Relaxed structures: NaHSe

One point defect at a time was put into NaHSe: Na vacancy; Se vacancy. The perfect cell has 24 atoms. Its lattice was held, and the atoms relaxed.

NaHSe (Ama2), relaxed in r2SCAN:
{"group": "Ama2", "cell": {"a": 7.549, "b": 6.464, "c": 6.181}, "sites": [["H", "4b", 0.25, 0.087, 0.4286], ["Na", "4a", 0, 0, 0.9956], ["Se", "4b", 0.25, 0.2418, 0.2548]]}

NaHSe (Ama2), relaxed in PBEsol:
{"group": "Ama2", "cell": {"a": 7.618, "b": 6.38, "c": 6.098}, "sites": [["H", "4b", 0.25, 0.0843, 0.4317], ["Na", "4a", 0, 0, 0.9943], ["Se", "4b", 0.25, 0.2421, 0.253]]}

A neutral Na vacancy in NaHSe (Ama2), 24-atom cell, spin-polarized, relaxed in r2SCAN:
23
Lattice="0 6.4636 -6.1814 0 -6.4636 -6.1814 -7.5489 0 -6.1814" pbc="T T T"
H -5.749 0.609 -15.811
Se -5.565 -1.617 -13.819
H -5.645 3.598 -12.926
H -5.585 -2.622 -12.749
Na -3.597 0.044 -12.391
Se -5.583 1.536 -10.801
Se -5.805 -4.902 -10.747
Se -1.744 -1.562 -10.747
H -5.6 0.536 -9.726
H -1.8 -0.609 -9.63
Na -3.774 -3.232 -9.418
Na -3.774 3.232 -9.272
Na -0.174 3.201 -9.291
Na -7.375 3.263 -9.291
Se -1.826 -4.656 -7.761
Se -5.723 -1.808 -7.761
Se -1.984 1.617 -7.638
H -1.904 -3.598 -6.745
H -1.964 2.622 -6.568
Na -3.952 -0.044 -6.209
Na 0 0 -6.184
Se -1.966 -1.536 -4.62
H -1.949 -0.536 -3.545

A neutral Na vacancy in NaHSe (Ama2), 24-atom cell, spin-polarized, relaxed in PBEsol:
23
Lattice="0 6.3802 -6.0977 0 -6.3802 -6.0977 -7.6185 0 -6.0977" pbc="T T T"
H -5.753 0.574 -15.559
Se -5.606 -1.567 -13.663
H -5.749 3.52 -12.706
H -5.63 -2.571 -12.571
Na -3.639 0.074 -12.233
Se -5.654 1.54 -10.684
Se -5.806 -4.851 -10.597
Se -1.812 -1.529 -10.597
H -5.686 0.531 -9.598
H -1.866 -0.574 -9.462
Na -3.809 -3.19 -9.253
Na -0.166 3.118 -9.192
Na -3.809 3.19 -9.162
Na -7.452 3.262 -9.192
Se -1.812 -4.582 -7.643
Se -5.807 -1.798 -7.643
Se -2.013 1.567 -7.565
H -1.869 -3.52 -6.609
H -1.988 2.571 -6.474
Na -3.98 -0.074 -6.136
Na 0 0 -6.129
Se -1.965 -1.54 -4.586
H -1.932 -0.531 -3.5

A neutral Se vacancy in NaHSe (Ama2), 24-atom cell, relaxed in r2SCAN:
23
Lattice="0 6.4636 -6.1814 0 -6.4636 -6.1814 -7.5489 0 -6.1814" pbc="T T T"
Se -5.662 -1.811 -13.741
H -5.662 3.795 -12.78
H -5.662 -2.847 -12.696
Na -3.769 -0.081 -12.332
Na -7.431 -6.283 -12.157
H -5.662 -4.805 -10.817
Se -5.662 1.522 -10.753
Se -1.856 -1.598 -10.726
H -5.662 0.518 -9.681
H -2.029 -0.726 -9.557
Na -7.417 -3.422 -9.455
Na -3.906 -3.422 -9.455
Na -3.767 3.171 -9.23
Se -1.931 -4.846 -7.665
Se -5.662 -1.655 -7.662
Se -1.843 1.618 -7.665
H -2.113 -3.747 -6.708
H -1.661 2.717 -6.708
Na -0.005 -0.081 -6.15
Na -3.893 0.18 -5.976
Se -1.919 -1.598 -4.545
H -1.746 -0.726 -3.376
Na -0.007 3.171 -3.048

A neutral Se vacancy in NaHSe (Ama2), 24-atom cell, relaxed in PBEsol:
23
Lattice="0 6.3802 -6.0977 0 -6.3802 -6.0977 -7.6185 0 -6.0977" pbc="T T T"
Na -7.615 -3.281 -15.151
Se -5.714 -2.046 -13.296
H -5.714 3.82 -12.67
H -5.714 -3.112 -12.239
Na -7.511 -6.14 -12.089
Na -7.615 -0.142 -12.137
Na -3.812 -0.142 -12.137
H -5.714 -4.6 -10.791
Se -1.774 -1.537 -10.578
Se -5.714 1.513 -10.629
H -5.714 0.504 -9.539
Na -7.489 -3.287 -9.404
Na -3.939 -3.287 -9.404
H -1.937 -0.64 -9.408
Na -3.813 3.099 -9.054
Se -5.714 -1.541 -7.651
Se -2.04 -4.806 -7.62
Se -1.769 1.574 -7.62
H -2.206 -3.727 -6.615
H -1.603 2.653 -6.615
Na -3.916 0.24 -5.992
Se -2.035 -1.537 -4.48
H -1.872 -0.64 -3.31
